Relaxed crystal structures

CsCu2AsO4 (I-42d), relaxed in r2SCAN+U:
{"group": "I-42d", "cell": {"a": 8.989, "c": 7.711}, "sites": [["As", "4a", 0, 0, 0], ["Cs", "4b", 0, 0, 0.5], ["Cu", "8d", 0.1627, 0.25, 0.125], ["O", "16e", 0.1504, 0.0439, 0.125]]}

Tl2CuAsO4 (P21/c), relaxed in r2SCAN+U:
{"group": "P2_1/c", "cell": {"a": 7.879, "b": 6.051, "c": 12.645, "beta": 79.46}, "sites": [["Tl", "4e", 0.083, 0.9755, 0.6332], ["Tl", "4e", 0.413, 0.4576, 0.8688], ["Cu", "4e", 0.8748, -0.0023, 0.0817], ["As", "4e", 0.2602, 0.0274, 0.1284], ["O", "4e", 0.0368, 0.0356, 0.1689], ["O", "4e", 0.3045, 1.0425, -0.008], ["O", "4e", 0.3224, 0.7876, 0.1772], ["O", "4e", 0.3311, 0.2494, 0.1875]]}

Tl2CuAsO4 (P21/c), relaxed in r2SCAN+U:
{"group": "P2_1/c", "cell": {"a": 8.674, "b": 5.343, "c": 12.078, "beta": 98.48}, "sites": [["Tl", "4e", 0.0094, 0.2417, 0.387], ["Tl", "4e", 0.3075, 0.2291, 0.6458], ["Cu", "4e", 0.4886, 0.2032, 0.4179], ["As", "4e", 0.2854, 0.7419, 0.3703], ["O", "4e", 0.1019, 0.6574, 0.3171], ["O", "4e", 0.2982, 0.0597, 0.3497], ["O", "4e", 0.3161, 0.6823, 0.5105], ["O", "4e", 0.4196, 0.5897, 0.3072]]}

Pb2CuGaO4 (P21/c), relaxed in r2SCAN+U:
{"group": "P2_1/c", "cell": {"a": 8.257, "b": 5.405, "c": 11.136, "beta": 95.57}, "sites": [["Pb", "4e", 0.0141, 0.2167, 0.3768], ["Pb", "4e", 0.3258, 0.2886, 0.6455], ["Cu", "4e", 0.4904, 0.182, 0.4053], ["Ga", "4e", 0.2752, 0.7187, 0.3768], ["O", "4e", 0.0704, 0.6031, 0.3128], ["O", "4e", 0.2771, 0.0574, 0.3391], ["O", "4e", 0.2984, 0.6875, 0.5421], ["O", "4e", 0.4314, 0.5539, 0.3025]]}

TlPbCuSiO4 (P21/c), relaxed in r2SCAN+U:
{"group": "P2_1/c", "cell": {"a": 8.626, "b": 5.041, "c": 13.34, "beta": 107.51}, "sites": [["Pb", "4e", 0.0629, 0.3562, 0.3812], ["Tl", "4e", 0.3241, 0.1621, 0.6596], ["Cu", "4e", 0.4789, 0.2496, 0.4498], ["Si", "4e", 0.2783, 0.8138, 0.3403], ["O", "4e", 0.0896, 0.7138, 0.2843], ["O", "4e", 0.278, 0.1417, 0.3519], ["O", "4e", 0.3199, 0.6691, 0.455], ["O", "4e", 0.3932, 0.736, 0.2697]]}

TlPbCuGeO4 (P21/c), relaxed in r2SCAN+U:
{"group": "P2_1/c", "cell": {"a": 8.923, "b": 5.174, "c": 13.44, "beta": 108.65}, "sites": [["Pb", "4e", 0.0718, 0.3756, 0.3824], ["Tl", "4e", 0.3241, 0.1443, 0.6586], ["Cu", "4e", 0.4797, 0.2633, 0.4469], ["Ge", "4e", 0.2809, 0.8294, 0.3385], ["O", "4e", 0.0844, 0.7159, 0.2793], ["O", "4e", 0.2794, 0.1735, 0.3506], ["O", "4e", 0.3185, 0.6777, 0.4614], ["O", "4e", 0.4002, 0.7498, 0.2641]]}

Tl2Pb2Cu2GeSiO8 (P-1), relaxed in r2SCAN+U:
{"group": "P-1", "cell": {"a": 8.765, "b": 5.102, "c": 13.385, "alpha": 90.48, "beta": 107.94, "gamma": 90.22}, "sites": [["Pb", "2i", 0.0726, 0.3661, 0.3826], ["Pb", "2i", 0.9402, 0.8601, 0.1195], ["Tl", "2i", 0.3265, 0.1575, 0.6576], ["Tl", "2i", 0.6778, 0.6536, 0.8393], ["Cu", "2i", 0.4802, 0.2502, 0.4504], ["Cu", "2i", 0.5224, 0.7607, 0.0537], ["Si", "2i", 0.2799, 0.8196, 0.3399], ["Ge", "2i", 0.7207, 0.3201, 0.1603], ["O", "2i", 0.0942, 0.7167, 0.2829], ["O", "2i", 0.2805, 0.1436, 0.3535], ["O", "2i", 0.3204, 0.6748, 0.4538], ["O", "2i", 0.3938, 0.7431, 0.2705], ["O", "2i", 0.9211, 0.2123, 0.2179], ["O", "2i", 0.7237, 0.6692, 0.1507], ["O", "2i", 0.6814, 0.1693, 0.0364], ["O", "2i", 0.6011, 0.2406, 0.2371]]}

TlPb3Cu2GaSiO8 (P-1), relaxed in r2SCAN+U:
{"group": "P-1", "cell": {"a": 8.704, "b": 5.116, "c": 13.094, "alpha": 86.21, "beta": 106.52, "gamma": 90.28}, "sites": [["Pb", "2i", 0.0501, 0.3173, 0.394], ["Pb", "2i", 0.9097, 0.9041, 0.1268], ["Pb", "2i", 0.3684, 0.1495, 0.6755], ["Tl", "2i", 0.7219, 0.6387, 0.8429], ["Cu", "2i", 0.4636, 0.2442, 0.4455], ["Cu", "2i", 0.4927, 0.7778, 0.0576], ["Si", "2i", 0.2668, 0.7969, 0.355], ["Ga", "2i", 0.6961, 0.3458, 0.1652], ["O", "2i", 0.0837, 0.6937, 0.3059], ["O", "2i", 0.2634, 0.1208, 0.3599], ["O", "2i", 0.334, 0.6523, 0.4739], ["O", "2i", 0.3741, 0.7317, 0.2756], ["O", "2i", 0.8946, 0.1994, 0.2413], ["O", "2i", 0.6887, 0.7114, 0.165], ["O", "2i", 0.706, 0.2218, 0.0384], ["O", "2i", 0.5521, 0.224, 0.2332]]}

Tl2Pb2Cu2GeSiO8 (P21), relaxed in r2SCAN+U:
{"group": "P2_1", "cell": {"a": 8.757, "b": 5.103, "c": 13.401, "beta": 107.97}, "sites": [["Pb", "2a", 0.0678, 0.366, 0.1308], ["Pb", "2a", 0.9355, 0.6411, 0.368], ["Tl", "2a", 0.3214, 0.1619, 0.4094], ["Tl", "2a", 0.6733, 0.8484, 0.0903], ["Cu", "2a", 0.4768, 0.2492, 0.1945], ["Cu", "2a", 0.5189, 0.7394, 0.2975], ["Si", "2a", 0.2772, 0.8185, 0.0881], ["Ge", "2a", 0.7178, 0.1805, 0.4084], ["O", "2a", 0.0917, 0.7154, 0.0312], ["O", "2a", 0.2754, 0.1423, 0.1008], ["O", "2a", 0.3183, 0.6734, 0.2022], ["O", "2a", 0.3927, 0.7445, 0.0194], ["O", "2a", 0.9187, 0.2888, 0.4663], ["O", "2a", 0.7183, 0.8314, 0.3978], ["O", "2a", 0.6791, 0.3314, 0.2851], ["O", "2a", 0.6002, 0.2627, 0.4861]]}

TlPbCuSiO4 (P-1), relaxed in r2SCAN+U:
{"group": "P-1", "cell": {"a": 8.436, "b": 5.038, "c": 12.632, "alpha": 90.49, "beta": 101.55, "gamma": 90.61}, "sites": [["Tl", "2i", 0.028, 0.2799, 0.3871], ["Pb", "2i", 0.9758, 0.7796, 0.1204], ["Tl", "2i", 0.3125, 0.2174, 0.6553], ["Pb", "2i", 0.6558, 0.7289, 0.827], ["Cu", "2i", 0.484, 0.2279, 0.4465], ["Cu", "2i", 0.5369, 0.7325, 0.0571], ["Si", "2i", 0.2827, 0.7712, 0.3418], ["Si", "2i", 0.7257, 0.2684, 0.1373], ["O", "2i", 0.0938, 0.6943, 0.2898], ["O", "2i", 0.3054, 0.1, 0.3408], ["O", "2i", 0.326, 0.6562, 0.4629], ["O", "2i", 0.3993, 0.6575, 0.2629], ["O", "2i", 0.9092, 0.1659, 0.1843], ["O", "2i", 0.7341, 0.5987, 0.1399], ["O", "2i", 0.6665, 0.1542, 0.0151], ["O", "2i", 0.6052, 0.18, 0.2178]]}

TlPbCuSiO4 (P21), relaxed in r2SCAN+U:
{"group": "P2_1", "cell": {"a": 8.485, "b": 5.028, "c": 12.61, "beta": 100.75}, "sites": [["Tl", "2a", 0.0321, 0.28, 0.3885], ["Pb", "2a", 0.9765, 0.7849, 0.1164], ["Tl", "2a", 0.6893, 0.7573, 0.3399], ["Pb", "2a", 0.3502, 0.2607, 0.1749], ["Cu", "2a", 0.495, 0.152, 0.4502], ["Cu", "2a", 0.5325, 0.6998, 0.054], ["Si", "2a", 0.2781, 0.7624, 0.3397], ["Si", "2a", 0.7326, 0.2717, 0.1379], ["O", "2a", 0.0919, 0.6973, 0.2854], ["O", "2a", 0.3096, 0.09, 0.343], ["O", "2a", 0.3072, 0.6471, 0.4612], ["O", "2a", 0.3975, 0.6452, 0.2627], ["O", "2a", 0.9155, 0.1721, 0.1835], ["O", "2a", 0.7362, 0.6038, 0.1384], ["O", "2a", 0.6792, 0.1615, 0.0152], ["O", "2a", 0.6126, 0.1799, 0.2188]]}

TlPbCuSiO4 (Pc), relaxed in r2SCAN+U:
{"group": "Pc", "cell": {"a": 8.481, "b": 5.034, "c": 12.686, "beta": 102.2}, "sites": [["Tl", "2a", 0.028, 0.0279, 0.387], ["Pb", "2a", 0.9671, 0.5377, 0.121], ["Tl", "2a", 0.6837, 0.5255, 0.3395], ["Pb", "2a", 0.3401, 0.0291, 0.1696], ["Cu", "2a", 0.4761, 0.9777, 0.4371], ["Cu", "2a", 0.5324, 0.4825, 0.0443], ["Si", "2a", 0.2779, 0.5224, 0.3411], ["Si", "2a", 0.7208, 0.0218, 0.1424], ["O", "2a", 0.0903, 0.4392, 0.2915], ["O", "2a", 0.2947, 0.852, 0.3347], ["O", "2a", 0.3284, 0.4197, 0.4644], ["O", "2a", 0.3925, 0.4078, 0.2622], ["O", "2a", 0.9038, 0.9175, 0.1926], ["O", "2a", 0.7266, 0.3514, 0.1375], ["O", "2a", 0.6642, 0.8908, 0.0238], ["O", "2a", 0.6006, 0.944, 0.2228]]}
